Relaxed crystal structures

TiSb (P63/mmc), relaxed in r2SCAN+rVV10:
{"group": "P6_3/mmc", "cell": {"a": 4.029, "c": 6.205}, "sites": [["Ti", "2a", 0, 0, 0], ["Sb", "2c", "1/3", "2/3", 0.25]]}

VAs (P63/mmc), relaxed in r2SCAN+rVV10:
{"group": "P6_3/mmc", "cell": {"a": 3.473, "c": 6.186}, "sites": [["V", "2a", 0, 0, 0], ["As", "2c", "1/3", "2/3", 0.25]]}

VAs (P63/mmc), relaxed in PBEsol:
{"group": "P6_3/mmc", "cell": {"a": 3.213, "c": 6.533}, "sites": [["V", "2a", 0, 0, 0], ["As", "2c", "1/3", "2/3", 0.25]]}

ZrBi (P63/mmc), relaxed in r2SCAN+rVV10:
{"group": "P6_3/mmc", "cell": {"a": 4.309, "c": 6.725}, "sites": [["Zr", "2a", 0, 0, 0], ["Bi", "2c", "1/3", "2/3", 0.25]]}

CrSb (P63/mmc), relaxed in r2SCAN+rVV10:
{"group": "P6_3/mmc", "cell": {"a": 4.154, "c": 5.503}, "sites": [["Cr", "2a", 0, 0, 0], ["Sb", "2c", "1/3", "2/3", 0.25]]}

LuBi (P63/mmc), relaxed in r2SCAN+rVV10:
{"group": "P6_3/mmc", "cell": {"a": 4.356, "c": 7.3}, "sites": [["Lu", "2a", 0, 0, 0], ["Bi", "2c", "1/3", "2/3", 0.25]]}

MnAs (P63/mmc), relaxed in r2SCAN+rVV10:
{"group": "P6_3/mmc", "cell": {"a": 3.73, "c": 5.67}, "sites": [["Mn", "2a", 0, 0, 0], ["As", "2c", "1/3", "2/3", 0.25]]}

VAs (P63/mmc), relaxed in r2SCAN+rVV10:
{"group": "P6_3/mmc", "cell": {"a": 3.533, "c": 12.222}, "sites": [["V", "4f", "1/3", "2/3", 0.6248], ["As", "2a", 0, 0, 0], ["As", "2c", "1/3", "2/3", 0.25]]}

VAs (I41md), relaxed in r2SCAN+rVV10:
{"group": "I4_1md", "cell": {"a": 3.286, "c": 11.109}, "sites": [["V", "4a", 0, 0, 0], ["As", "4a", 0, 0, 0.4178]]}
